Relaxed structures: Pm-3m SrTiO3(100) on Fm-3m BaS(100)

5 cells of SrTiO3(100) on 4 of BaS(100), with [02-1] along [011]; the film is strained by +3.5% and +3.5% in the plane and −1.7% along its normal. The learned potential PET-MAD placed the film on the substrate, for up to three pairs of terminations. DFT then relaxed up to 6 Å on each side of the interface, with the rest of the substrate held and the rest of the film rigid, and the same atoms of each slab alone.

The interface (24 Ba, 75 O, 24 S, 25 Sr and 25 Ti atoms), relaxed in r2SCAN+rVV10:
173
Lattice="9.034 0 0 0 9.034 0 0 0 50.4" pbc="T T F"
S 0.002 0.002 7.299
S 4.519 0.002 7.299
Ba 2.262 2.259 7.293
Ba 6.779 2.259 7.293
S 0.002 4.519 7.299
S 4.519 4.519 7.299
Ba 2.262 6.776 7.293
Ba 6.779 6.776 7.293
Ba 0.004 0.004 10.433
Ba 4.521 0.004 10.433
S 2.26 2.264 10.424
S 6.777 2.264 10.424
Ba 0.004 4.521 10.433
Ba 4.521 4.521 10.433
S 2.26 6.781 10.424
S 6.777 6.781 10.424
S 0 0 13.641
S 4.517 0 13.641
Ba 2.259 2.259 13.641
Ba 6.775 2.259 13.641
S 0 4.517 13.641
S 4.517 4.517 13.641
Ba 2.259 6.775 13.641
Ba 6.775 6.775 13.641
Ba 0 0 16.835
Ba 4.517 0 16.835
S 2.259 2.259 16.835
S 6.775 2.259 16.835
Ba 0 4.517 16.835
Ba 4.517 4.517 16.835
S 2.259 6.775 16.835
S 6.775 6.775 16.835
S 4.502 0.035 20.046
Ba 2.253 2.249 20.034
S 0.014 4.491 20.029
S 4.503 4.49 20.041
Ba 6.783 6.798 19.967
S 0.042 0.01 20.055
Ba 6.789 2.22 20.056
Ba 2.264 6.793 20.054
S 6.795 6.77 22.917
Ba 8.852 4.45 23.176
Ba 4.441 4.651 23.171
Ba 4.639 0.059 23.313
S 2.222 2.341 23.298
S 2.348 6.815 23.333
S 6.869 2.117 23.364
Ba 0.109 8.896 23.368
O 0.178 1.558 25.731
Ti 1.742 2.549 25.725
O 4.709 6.093 25.733
O 5.81 0.023 25.77
O 2.901 0.237 25.763
O 1.044 4.2 25.768
O 7.432 5.08 25.763
O 8.476 7.734 25.834
Ti 7.2 1.109 25.928
O 3.961 3.463 25.943
Ti 3.36 7.527 25.966
Ti 5.551 4.399 26.145
Ti 9.016 6.062 26.071
O 1.862 6.739 26.447
O 6.447 2.623 26.459
Sr 6.405 7.247 27.498
Sr 4.41 1.419 27.571
O 1.996 2.37 27.657
Sr 0.924 8.886 27.668
O 7.553 0.613 27.77
O 3.936 7.774 27.781
Sr 8.25 3.437 27.932
O 5.648 4.706 27.885
Sr 2.798 4.961 27.854
O 8.911 5.889 27.858
O 3.858 3.329 29.646
O 1.961 6.962 29.649
O 2.874 0.582 29.67
Ti 7.206 0.708 29.679
O 0.222 1.55 29.713
Ti 1.842 2.423 29.701
O 6.536 2.448 29.668
O 1.129 4.171 29.67
Ti 3.602 7.844 29.684
O 8.294 7.831 29.732
O 5.623 8.809 29.67
Ti 5.439 4.344 29.777
Ti 8.989 6.142 29.761
O 7.412 5.125 29.898
O 4.604 6.024 29.88
O 7.368 0.64 31.628
Sr 4.658 1.544 31.628
O 1.948 2.447 31.628
Sr 8.271 3.351 31.628
O 5.561 4.254 31.628
Sr 2.851 5.157 31.628
O 0.141 6.061 31.628
Sr 6.465 6.964 31.628
O 3.754 7.868 31.628
Sr 1.044 8.771 31.628
O 2.851 0.64 33.546
Ti 7.368 0.64 33.546
O 0.141 1.544 33.546
Ti 1.948 2.447 33.546
O 6.465 2.447 33.546
O 3.754 3.351 33.546
O 1.044 4.254 33.546
Ti 5.561 4.254 33.546
O 7.368 5.157 33.546
Ti 0.141 6.061 33.546
O 4.658 6.061 33.546
O 1.948 6.964 33.546
Ti 3.754 7.868 33.546
O 8.271 7.868 33.546
O 5.561 8.771 33.546
O 7.368 0.64 35.464
Sr 4.658 1.544 35.464
O 1.948 2.447 35.464
Sr 8.271 3.351 35.464
O 5.561 4.254 35.464
Sr 2.851 5.157 35.464
O 0.141 6.061 35.464
Sr 6.465 6.964 35.464
O 3.754 7.868 35.464
Sr 1.044 8.771 35.464
O 2.851 0.64 37.382
Ti 7.368 0.64 37.382
O 0.141 1.544 37.382
Ti 1.948 2.447 37.382
O 6.465 2.447 37.382
O 3.754 3.351 37.382
O 1.044 4.254 37.382
Ti 5.561 4.254 37.382
O 7.368 5.157 37.382
Ti 0.141 6.061 37.382
O 4.658 6.061 37.382
O 1.948 6.964 37.382
Ti 3.754 7.868 37.382
O 8.271 7.868 37.382
O 5.561 8.771 37.382
Sr 4.713 1.569 39.216
Sr 8.327 3.376 39.216
Sr 2.906 5.182 39.216
Sr 6.52 6.989 39.216
Sr 1.1 8.796 39.216
O 7.329 0.621 39.279
O 1.908 2.428 39.279
O 5.522 4.235 39.279
O 0.102 6.042 39.279
O 3.715 7.848 39.279
O 2.882 0.657 41.203
O 0.123 1.532 41.204
O 6.496 2.464 41.203
O 3.736 3.338 41.204
O 1.075 4.271 41.203
O 7.35 5.145 41.204
O 4.689 6.078 41.203
O 1.93 6.952 41.204
O 8.303 7.885 41.203
O 5.543 8.759 41.204
Ti 7.482 0.694 41.256
Ti 2.062 2.501 41.256
Ti 5.675 4.308 41.256
Ti 0.255 6.114 41.256
Ti 3.869 7.921 41.256
Sr 4.796 1.606 42.853
Sr 8.41 3.413 42.853
Sr 2.989 5.22 42.853
Sr 6.603 7.027 42.853
Sr 1.183 8.834 42.853
O 7.283 0.599 43.106
O 1.862 2.406 43.106
O 5.476 4.213 43.106
O 0.056 6.02 43.106
O 3.669 7.827 43.106

The strained slab of Pm-3m SrTiO3(100) alone (75 O, 25 Sr and 25 Ti atoms), relaxed in r2SCAN+rVV10:
125
Lattice="9.034 0 0 0 9.034 0 0 0 30.24" pbc="T T F"
O 2.921 0.573 6.532
O 0.237 1.558 6.532
O 6.534 2.38 6.532
O 3.851 3.365 6.532
O 1.114 4.187 6.532
O 7.465 5.171 6.532
O 4.727 5.994 6.532
O 2.044 6.978 6.532
O 8.341 7.801 6.532
O 5.658 8.785 6.532
Ti 7.211 0.694 6.6
Ti 1.791 2.501 6.6
Ti 5.405 4.308 6.6
Ti 9.018 6.114 6.6
Ti 3.598 7.921 6.6
Sr 4.552 1.582 8.281
Sr 8.166 3.389 8.281
Sr 2.745 5.196 8.281
Sr 6.359 7.003 8.281
Sr 0.938 8.809 8.281
O 7.446 0.615 8.407
O 2.025 2.421 8.407
O 5.638 4.228 8.407
O 0.218 6.035 8.407
O 3.832 7.842 8.407
O 2.888 0.6 10.326
Ti 7.212 0.692 10.338
O 0.195 1.554 10.326
O 6.501 2.407 10.326
Ti 1.792 2.499 10.338
O 3.809 3.361 10.326
O 1.081 4.213 10.326
Ti 5.406 4.306 10.338
O 7.422 5.168 10.326
O 4.694 6.02 10.326
Ti 9.019 6.112 10.338
O 2.002 6.974 10.326
O 8.308 7.827 10.326
Ti 3.599 7.919 10.338
O 5.615 8.781 10.326
O 7.369 0.64 12.235
Sr 4.659 1.544 12.235
O 1.949 2.447 12.235
Sr 8.273 3.351 12.235
O 5.563 4.254 12.235
Sr 2.852 5.157 12.235
O 0.142 6.061 12.235
Sr 6.466 6.964 12.235
O 3.756 7.868 12.235
Sr 1.046 8.771 12.235
O 2.852 0.64 14.153
Ti 7.369 0.64 14.153
O 0.142 1.544 14.153
Ti 1.949 2.447 14.153
O 6.466 2.447 14.153
O 3.756 3.351 14.153
O 1.046 4.254 14.153
Ti 5.563 4.254 14.153
O 7.369 5.157 14.153
Ti 0.142 6.061 14.153
O 4.659 6.061 14.153
O 1.949 6.964 14.153
Ti 3.756 7.868 14.153
O 8.273 7.868 14.153
O 5.563 8.771 14.153
O 7.369 0.64 16.071
Sr 4.659 1.544 16.071
O 1.949 2.447 16.071
Sr 8.273 3.351 16.071
O 5.563 4.254 16.071
Sr 2.852 5.157 16.071
O 0.142 6.061 16.071
Sr 6.466 6.964 16.071
O 3.756 7.868 16.071
Sr 1.046 8.771 16.071
O 2.852 0.64 17.989
Ti 7.369 0.64 17.989
O 0.142 1.544 17.989
Ti 1.949 2.447 17.989
O 6.466 2.447 17.989
O 3.756 3.351 17.989
O 1.046 4.254 17.989
Ti 5.563 4.254 17.989
O 7.369 5.157 17.989
Ti 0.142 6.061 17.989
O 4.659 6.061 17.989
O 1.949 6.964 17.989
Ti 3.756 7.868 17.989
O 8.273 7.868 17.989
O 5.563 8.771 17.989
Sr 4.715 1.569 19.823
Sr 8.328 3.376 19.823
Sr 2.908 5.182 19.823
Sr 6.521 6.989 19.823
Sr 1.101 8.796 19.823
O 7.33 0.621 19.886
O 1.91 2.428 19.886
O 5.523 4.235 19.886
O 0.103 6.042 19.886
O 3.717 7.848 19.886
O 2.883 0.657 21.81
O 0.124 1.532 21.811
O 6.497 2.464 21.81
O 3.738 3.338 21.811
O 1.077 4.271 21.81
O 7.351 5.145 21.811
O 4.69 6.078 21.81
O 1.931 6.952 21.811
O 8.304 7.885 21.81
O 5.545 8.759 21.811
Ti 7.483 0.694 21.863
Ti 2.063 2.501 21.863
Ti 5.677 4.308 21.863
Ti 0.256 6.114 21.863
Ti 3.87 7.921 21.863
Sr 4.798 1.606 23.46
Sr 8.411 3.413 23.46
Sr 2.991 5.22 23.46
Sr 6.604 7.027 23.46
Sr 1.184 8.834 23.46
O 7.284 0.599 23.713
O 1.864 2.406 23.713
O 5.477 4.213 23.713
O 0.057 6.02 23.713
O 3.67 7.827 23.713

The interface (24 Ba, 75 O, 24 S, 25 Sr and 25 Ti atoms), relaxed in r2SCAN+rVV10:
173
Lattice="9.034 0 0 0 9.034 0 0 0 50.4" pbc="T T F"
S 0.002 0.002 7.23
S 4.519 0.002 7.23
Ba 2.262 2.259 7.224
Ba 6.779 2.259 7.224
S 0.002 4.519 7.23
S 4.519 4.519 7.23
Ba 2.262 6.776 7.224
Ba 6.779 6.776 7.224
Ba 0.004 0.004 10.364
Ba 4.521 0.004 10.364
S 2.26 2.264 10.356
S 6.777 2.264 10.356
Ba 0.004 4.521 10.364
Ba 4.521 4.521 10.364
S 2.26 6.781 10.356
S 6.777 6.781 10.356
S 0 0 13.573
S 4.517 0 13.573
Ba 2.259 2.259 13.573
Ba 6.775 2.259 13.573
S 0 4.517 13.573
S 4.517 4.517 13.573
Ba 2.259 6.775 13.573
Ba 6.775 6.775 13.573
Ba 0 0 16.767
Ba 4.517 0 16.767
S 2.259 2.259 16.767
S 6.775 2.259 16.767
Ba 0 4.517 16.767
Ba 4.517 4.517 16.767
S 2.259 6.775 16.767
S 6.775 6.775 16.767
S 9.028 0.005 19.945
Ba 6.787 2.24 19.937
Ba 2.239 2.232 19.976
S 4.507 4.498 19.975
S 9.027 4.509 19.984
Ba 2.245 6.794 19.982
Ba 6.795 6.774 19.967
S 4.539 9.026 19.985
Ba 4.42 4.394 23.023
S 6.739 2.23 23.092
S 2.317 6.925 23.104
Ba 0.074 0.109 23.195
S 2.167 2.338 23.173
Ba 8.902 4.537 23.177
S 6.84 6.725 23.15
Ba 4.692 8.923 23.174
O 0.298 0.423 25.876
O 7.874 4.334 25.941
O 5.515 8.155 25.93
O 4.12 2.73 26.001
Sr 6.551 1.73 26.13
O 2.212 5.879 26.091
Sr 1.311 3.366 26.213
Sr 8.266 6.994 26.15
Sr 2.788 8.617 26.178
Sr 4.688 5.259 26.376
O 2.186 1.539 27.75
Ti 0.162 0.666 27.802
O 8.498 2.409 27.804
Ti 3.847 2.481 27.831
Ti 7.494 4.35 27.808
O 6.647 6.096 27.769
Ti 5.585 8.039 27.807
O 7.526 8.818 27.843
O 5.848 3.446 27.877
Ti 1.961 6.075 27.905
O 3.939 7.079 27.923
O 1.177 7.824 27.887
O 4.865 0.744 27.955
O 3.04 4.234 28.029
O 0.336 5.181 28.015
O 0.357 0.662 29.759
O 3.98 2.473 29.811
O 7.585 4.283 29.789
O 2.199 6.109 29.835
O 5.785 7.903 29.792
Sr 6.593 1.62 29.857
Sr 1.195 3.39 29.875
Sr 4.796 5.208 29.889
Sr 8.382 7.024 29.859
Sr 2.988 8.805 29.862
Ti 0.328 0.681 31.7
O 4.845 0.681 31.7
O 2.134 1.584 31.7
Ti 3.941 2.488 31.7
O 8.458 2.488 31.7
O 5.748 3.391 31.7
O 3.038 4.294 31.7
Ti 7.555 4.294 31.7
O 0.328 5.198 31.7
Ti 2.134 6.101 31.7
O 6.651 6.101 31.7
O 3.941 7.005 31.7
O 1.231 7.908 31.7
Ti 5.748 7.908 31.7
O 7.555 8.811 31.7
O 0.328 0.681 33.618
Sr 6.651 1.584 33.618
O 3.941 2.488 33.618
Sr 1.231 3.391 33.618
O 7.555 4.294 33.618
Sr 4.845 5.198 33.618
O 2.134 6.101 33.618
Sr 8.458 7.005 33.618
O 5.748 7.908 33.618
Sr 3.038 8.811 33.618
Ti 0.328 0.681 35.536
O 4.845 0.681 35.536
O 2.134 1.584 35.536
Ti 3.941 2.488 35.536
O 8.458 2.488 35.536
O 5.748 3.391 35.536
O 3.038 4.294 35.536
Ti 7.555 4.294 35.536
O 0.328 5.198 35.536
Ti 2.134 6.101 35.536
O 6.651 6.101 35.536
O 3.941 7.005 35.536
O 1.231 7.908 35.536
Ti 5.748 7.908 35.536
O 7.555 8.811 35.536
O 0.328 0.681 37.454
Sr 6.651 1.584 37.454
O 3.941 2.488 37.454
Sr 1.231 3.391 37.454
O 7.555 4.294 37.454
Sr 4.845 5.198 37.454
O 2.134 6.101 37.454
Sr 8.458 7.005 37.454
O 5.748 7.908 37.454
Sr 3.038 8.811 37.454
Ti 0.172 0.719 39.345
Ti 3.785 2.526 39.345
Ti 7.399 4.332 39.345
Ti 1.979 6.139 39.345
Ti 5.592 7.946 39.345
O 4.879 0.644 39.358
O 2.191 1.599 39.363
O 8.492 2.451 39.358
O 5.804 3.405 39.363
O 3.072 4.258 39.358
O 0.384 5.212 39.363
O 6.685 6.064 39.358
O 3.997 7.019 39.363
O 1.265 7.871 39.358
O 7.611 8.826 39.363
O 0.386 0.702 41.279
O 3.999 2.509 41.279
O 7.613 4.316 41.279
O 2.192 6.123 41.279
O 5.806 7.929 41.279
Sr 6.574 1.516 41.409
Sr 1.154 3.323 41.409
Sr 4.768 5.13 41.409
Sr 8.381 6.937 41.409
Sr 2.961 8.744 41.409
Ti 0.269 0.52 43.088
Ti 3.883 2.327 43.088
Ti 7.496 4.134 43.088
Ti 2.076 5.941 43.088
Ti 5.689 7.748 43.088
O 4.832 0.756 43.173
O 2.201 1.645 43.153
O 8.446 2.563 43.173
O 5.815 3.452 43.153
O 3.025 4.37 43.173
O 0.395 5.259 43.153
O 6.639 6.176 43.173
O 4.008 7.065 43.153
O 1.219 7.983 43.173
O 7.622 8.872 43.153

The strained slab of Pm-3m SrTiO3(100) alone (75 O, 25 Sr and 25 Ti atoms), relaxed in r2SCAN+rVV10:
125
Lattice="9.034 0 0 0 9.034 0 0 0 30.24" pbc="T T F"
O 0.307 0.592 6.517
O 3.945 2.392 6.516
O 7.541 4.21 6.518
O 2.099 6.02 6.517
O 5.729 7.824 6.518
Sr 6.689 1.727 6.769
Sr 1.261 3.541 6.769
Sr 4.894 5.34 6.769
Sr 8.507 7.148 6.769
Sr 3.086 8.954 6.768
O 4.876 0.667 8.434
Ti 0.373 0.815 8.371
O 2.111 1.597 8.419
O 8.489 2.476 8.426
Ti 3.985 2.622 8.371
O 5.724 3.402 8.429
O 3.07 4.283 8.415
Ti 7.598 4.428 8.376
O 0.301 5.206 8.433
O 6.682 6.089 8.427
Ti 2.179 6.236 8.372
O 3.915 7.012 8.422
O 1.263 7.898 8.43
Ti 5.795 8.042 8.374
O 7.531 8.82 8.429
O 0.323 0.641 10.342
O 3.932 2.448 10.342
O 7.546 4.251 10.344
O 2.13 6.057 10.342
O 5.74 7.862 10.344
Sr 6.672 1.637 10.415
Sr 1.251 3.442 10.416
Sr 4.864 5.25 10.417
Sr 8.48 7.057 10.415
Sr 3.059 8.864 10.415
Ti 0.332 0.678 12.245
O 4.849 0.678 12.245
O 2.139 1.581 12.245
Ti 3.946 2.485 12.245
O 8.463 2.485 12.245
O 5.753 3.388 12.245
O 3.042 4.291 12.245
Ti 7.559 4.291 12.245
O 0.332 5.195 12.245
Ti 2.139 6.098 12.245
O 6.656 6.098 12.245
O 3.946 7.002 12.245
O 1.236 7.905 12.245
Ti 5.753 7.905 12.245
O 7.559 8.808 12.245
O 0.332 0.678 14.163
Sr 6.656 1.581 14.163
O 3.946 2.485 14.163
Sr 1.236 3.388 14.163
O 7.559 4.291 14.163
Sr 4.849 5.195 14.163
O 2.139 6.098 14.163
Sr 8.463 7.002 14.163
O 5.753 7.905 14.163
Sr 3.042 8.808 14.163
Ti 0.332 0.678 16.081
O 4.849 0.678 16.081
O 2.139 1.581 16.081
Ti 3.946 2.485 16.081
O 8.463 2.485 16.081
O 5.753 3.388 16.081
O 3.042 4.291 16.081
Ti 7.559 4.291 16.081
O 0.332 5.195 16.081
Ti 2.139 6.098 16.081
O 6.656 6.098 16.081
O 3.946 7.002 16.081
O 1.236 7.905 16.081
Ti 5.753 7.905 16.081
O 7.559 8.808 16.081
O 0.332 0.678 17.999
Sr 6.656 1.581 17.999
O 3.946 2.485 17.999
Sr 1.236 3.388 17.999
O 7.559 4.291 17.999
Sr 4.849 5.195 17.999
O 2.139 6.098 17.999
Sr 8.463 7.002 17.999
O 5.753 7.905 17.999
Sr 3.042 8.808 17.999
O 4.883 0.641 19.903
Ti 0.176 0.716 19.89
O 2.195 1.596 19.908
O 8.497 2.448 19.903
Ti 3.79 2.522 19.89
O 5.809 3.402 19.908
O 3.076 4.255 19.903
Ti 7.404 4.329 19.89
O 0.388 5.209 19.908
Ti 1.983 6.136 19.89
O 6.69 6.061 19.903
O 4.002 7.016 19.908
O 1.27 7.868 19.903
Ti 5.597 7.943 19.89
O 7.616 8.823 19.908
O 0.39 0.699 21.824
O 4.004 2.506 21.824
O 7.617 4.313 21.824
O 2.197 6.12 21.824
O 5.81 7.926 21.824
Sr 6.579 1.513 21.953
Sr 1.159 3.32 21.953
Sr 4.772 5.127 21.953
Sr 8.386 6.934 21.953
Sr 2.965 8.741 21.953
Ti 0.274 0.517 23.632
Ti 3.887 2.324 23.632
Ti 7.501 4.131 23.632
Ti 2.08 5.938 23.632
Ti 5.694 7.745 23.632
O 4.837 0.753 23.718
O 2.206 1.642 23.698
O 8.45 2.56 23.718
O 5.82 3.449 23.698
O 3.03 4.366 23.718
O 0.399 5.255 23.698
O 6.644 6.173 23.718
O 4.013 7.062 23.698
O 1.223 7.98 23.718
O 7.626 8.869 23.698
